Relaxed structures: P21/m HfSe3(001) on F-43m SiC(110)

2 cells of HfSe3(001) on 3 of SiC(110), with [100] along [1-1-2]; the film is strained by +1.2% and −0.9% in the plane and +0.1% along its normal. The learned potential PET-MAD placed the film on the substrate, for up to three pairs of terminations. DFT then relaxed up to 6 Å on each side of the interface, with the rest of the substrate held and the rest of the film rigid, and the same atoms of each slab alone.

The interface (36 C, 12 Hf, 36 Se and 36 Si atoms), relaxed in r2SCAN+rVV10:
120
Lattice="3.0762 4.3503 0 -6.1523 4.3503 0 0 0 57.6" pbc="T T F"
C -0.002 1.129 6.57
C -3.079 5.479 6.57
C -0.002 5.479 6.57
Si -1.542 1.952 6.808
Si -4.618 6.303 6.808
Si -1.542 6.303 6.808
Si -0.001 0.003 8.039
Si -3.077 4.353 8.039
Si -0.001 4.353 8.039
C -4.616 3.291 8.077
C -1.54 3.291 8.077
C 1.536 3.291 8.077
C -0.002 1.084 9.621
Si -1.539 2.173 9.648
Si 1.537 2.173 9.648
C -3.078 5.435 9.621
C -0.002 5.435 9.621
Si -1.539 6.523 9.648
Si -0.001 0.002 11.162
C -4.616 3.267 11.166
C -1.54 3.267 11.166
C 1.536 3.267 11.166
Si -3.077 4.353 11.162
Si -0.001 4.353 11.162
C 0 1.088 12.701
Si -1.538 2.175 12.701
Si 1.538 2.175 12.701
C -3.076 5.438 12.701
C 0 5.438 12.701
Si -1.538 6.525 12.701
Si 0 0 14.239
C -4.614 3.263 14.239
C -1.538 3.263 14.239
C 1.538 3.263 14.239
Si -3.076 4.35 14.239
Si 0 4.35 14.239
C 0 1.088 15.777
Si -1.538 2.175 15.777
Si 1.538 2.175 15.777
C -3.076 5.438 15.777
C 0 5.438 15.777
Si -1.538 6.525 15.777
Si 0 0 17.315
C -4.614 3.263 17.315
C -1.538 3.263 17.315
C 1.538 3.263 17.315
Si -3.076 4.35 17.315
Si 0 4.35 17.315
C 0.001 1.089 18.862
Si -1.54 2.174 18.853
Si 1.537 2.181 18.863
C -3.077 5.443 18.852
C -0.002 5.437 18.854
Si -1.537 6.528 18.853
C -1.542 3.251 20.383
C 1.539 3.267 20.403
Si -6.146 4.349 20.404
Si -3.079 4.342 20.374
Si -0.007 4.343 20.391
C -1.538 7.605 20.384
C -0.007 5.449 21.938
C -3.083 5.474 21.945
C 0.006 1.113 21.967
Si -1.541 2.16 21.956
Si 1.53 2.194 21.979
Si -1.54 6.532 21.965
Si -3.081 4.125 23.196
C -4.615 3.288 23.421
C -1.549 3.265 23.405
C 1.533 3.355 23.442
Si -0.046 4.234 23.355
Si -3.043 8.594 23.391
Se -0.745 5.166 25.612
Se 0.242 0.651 25.915
Se 1.923 2.787 26.13
Se -2.804 2.816 26.263
Hf 1.163 4.977 27.586
Hf -2.028 7.223 27.604
Se -0.393 2.833 28.609
Se -3.467 5.012 28.581
Se -0.431 6.078 29.54
Se 2.698 3.952 29.58
Hf 1.144 1.753 30.56
Hf -1.932 3.928 30.56
Se -1.035 1.835 32.151
Se 0.24 3.825 32.183
Se -4.111 4.01 32.151
Se -2.836 6 32.183
Se 0.949 1.58 35.438
Se -2.127 3.755 35.438
Se 2.771 3.933 35.4
Se -0.305 6.108 35.4
Hf -1.227 1.658 37.031
Hf -4.303 3.833 37.031
Se 0.312 3.836 38.023
Se -2.765 6.011 38.023
Se 0.31 0.57 38.988
Se -2.766 2.745 38.988
Hf 1.848 2.749 39.982
Hf -1.228 4.924 39.982
Se -0.33 2.831 41.574
Se 0.944 4.821 41.605
Se -3.407 5.006 41.574
Se -2.132 6.996 41.605
Se 0.399 0.579 44.823
Se -2.677 2.754 44.823
Se 1.654 2.576 44.861
Se -1.423 4.751 44.861
Hf -0.523 2.654 46.454
Hf -3.599 4.829 46.454
Se 1.019 4.829 47.449
Se -2.057 7.004 47.449
Se 1.015 1.563 48.409
Se -2.061 3.738 48.409
Hf 2.559 3.741 49.414
Hf -0.517 5.916 49.414
Se -1.404 1.445 51.035
Se -4.48 3.62 51.035
Se 0.352 3.844 50.991
Se -2.724 6.019 50.991

The strained slab of P21/m HfSe3(001) alone (12 Hf and 36 Se atoms), relaxed in r2SCAN+rVV10:
48
Lattice="3.0762 4.3503 0 -6.1523 4.3503 0 0 0 38.4" pbc="T T F"
Se 0.28 0.546 6.702
Se -2.794 2.725 6.707
Se 2.004 2.959 6.678
Se -1.07 5.138 6.673
Hf 1.137 5.009 8.297
Hf -1.939 7.184 8.297
Se -0.4 2.835 9.297
Se -3.477 5.01 9.297
Se 2.675 3.92 10.257
Se -0.402 6.095 10.257
Hf 1.137 1.747 11.256
Hf -1.939 3.922 11.256
Se -1.042 1.828 12.848
Se -4.118 4.003 12.848
Se 0.232 3.818 12.879
Se -2.844 5.994 12.879
Se 0.942 1.573 16.134
Se -2.134 3.748 16.134
Se 2.763 3.927 16.097
Se -0.313 6.102 16.097
Hf -1.234 1.652 17.727
Hf -4.311 3.827 17.727
Se 0.304 3.83 18.719
Se -2.772 6.005 18.719
Se 0.303 0.563 19.684
Se -2.773 2.739 19.684
Hf 1.841 2.743 20.679
Hf -1.235 4.918 20.679
Se -0.338 2.824 22.27
Se 0.937 4.814 22.302
Se -3.414 5 22.27
Se -2.139 6.99 22.302
Se 0.392 0.573 25.519
Se -2.685 2.748 25.519
Se 1.646 2.569 25.557
Se -1.43 4.744 25.557
Hf -0.53 2.648 27.15
Hf -3.606 4.823 27.15
Se 1.012 4.823 28.145
Se -2.065 6.998 28.145
Se 1.008 1.557 29.105
Se -2.068 3.732 29.105
Hf 2.552 3.735 30.11
Hf -0.524 5.91 30.11
Se -1.411 1.439 31.731
Se -4.487 3.614 31.731
Se 0.345 3.837 31.687
Se -2.732 6.013 31.687
